Relaxed crystal structures

Ti5In2Al (I4/mmm), relaxed in r2SCAN+rVV10:
{"group": "I4/mmm", "cell": {"a": 4.09, "c": 17.049}, "sites": [["Ti", "2a", 0, 0, 0], ["Ti", "8g", 0, 0.5, 0.1176], ["In", "4e", 0, 0, 0.2493], ["Al", "2b", 0, 0, 0.5]]}

Ti5In2Al (I4/mcm), relaxed in r2SCAN+rVV10:
{"group": "I4/mcm", "cell": {"a": 10.77, "c": 4.966}, "sites": [["Ti", "4b", 0, 0.5, 0.25], ["Ti", "16k", 0.0707, 0.2177, 0], ["Al", "4a", 0, 0, 0.25], ["In", "8h", 0.168, 0.668, 0]]}

Mg2Pt5Si3 (Cmc21), relaxed in r2SCAN+rVV10:
{"group": "Cmc2_1", "cell": {"a": 3.926, "b": 23.687, "c": 6.495}, "sites": [["Mg", "4a", 0, 0.0213, 0], ["Mg", "4a", 0, 0.3191, 0.1073], ["Pt", "4a", 0, 0.1003, 0.6116], ["Pt", "4a", 0, 0.2027, 0.8945], ["Pt", "4a", 0, 0.2117, 0.3384], ["Pt", "4a", 0, 0.3817, 0.484], ["Pt", "4a", 0, 0.452, 0.8319], ["Si", "4a", 0, 0.1149, 0.2345], ["Si", "4a", 0, 0.2772, 0.6245], ["Si", "4a", 0, 0.454, 0.2044]]}

Pd2TiIn (Fm-3m), relaxed in r2SCAN+rVV10:
{"group": "Fm-3m", "cell": {"a": 6.376}, "sites": [["Pd", "8c", 0.25, 0.25, 0.25], ["Ti", "4a", 0, 0, 0], ["In", "4b", 0.5, 0.5, 0.5]]}

BaPd2Al3 (Cmcm), relaxed in r2SCAN+rVV10:
{"group": "Cmcm", "cell": {"a": 10.903, "b": 8.029, "c": 5.489}, "sites": [["Ba", "4c", 0, 0.1445, 0.25], ["Pd", "8e", 0.305, 0, 0], ["Al", "4c", 0, 0.5737, 0.25], ["Al", "8g", 0.2014, 0.7749, 0.25]]}

BaPd2Al3 (P6/mmm), relaxed in r2SCAN+rVV10:
{"group": "P6/mmm", "cell": {"a": 5.777, "c": 4.122}, "sites": [["Ba", "1a", 0, 0, 0], ["Pd", "2c", "1/3", "2/3", 0], ["Al", "3g", 0.5, 0, 0.5]]}

SrAg3As2 (C2/m), relaxed in r2SCAN+rVV10:
{"group": "C2/m", "cell": {"a": 16.39, "b": 4.361, "c": 7.875, "beta": 115.81}, "sites": [["Sr", "4i", 0.1444, 0, 0.0622], ["Ag", "4i", 0.0533, 0, 0.3945], ["Ag", "4i", 0.3109, 0, 0.5565], ["Ag", "4i", 0.4011, 0, 0.3195], ["As", "4i", 0.2016, 0, 0.7224], ["As", "4i", 0.4825, 0, 0.8273]]}

SrAg3As2 (P-3m1), relaxed in r2SCAN+rVV10:
{"group": "P-3m1", "cell": {"a": 4.452, "c": 7.403}, "sites": [["Sr", "1a", 0, 0, 0], ["Ag", "1b", 0, 0, 0.5], ["Ag", "2d", "1/3", "2/3", 0.6581], ["As", "2d", "1/3", "2/3", 0.2516]]}

SrAg3As2 (C2/m), relaxed in r2SCAN+rVV10:
{"group": "C2/m", "cell": {"a": 7.496, "b": 4.605, "c": 7.39, "beta": 94.14}, "sites": [["Sr", "2a", 0, 0, 0], ["Ag", "2c", 0, 0, 0.5], ["Ag", "4i", 0.6579, 0, 0.6583], ["As", "4i", 0.6799, 0, 0.2519]]}

Mg2Pt5Si3 (P4/mbm), relaxed in r2SCAN+rVV10:
{"group": "P4/mbm", "cell": {"a": 9.651, "c": 3.288}, "sites": [["Mg", "4g", 0.3287, 0.8287, 0], ["Pt", "2c", 0, 0.5, 0.5], ["Pt", "8j", 0.2038, 0.0411, 0.5], ["Si", "2a", 0, 0, 0], ["Si", "4g", 0.1334, 0.6334, 0]]}
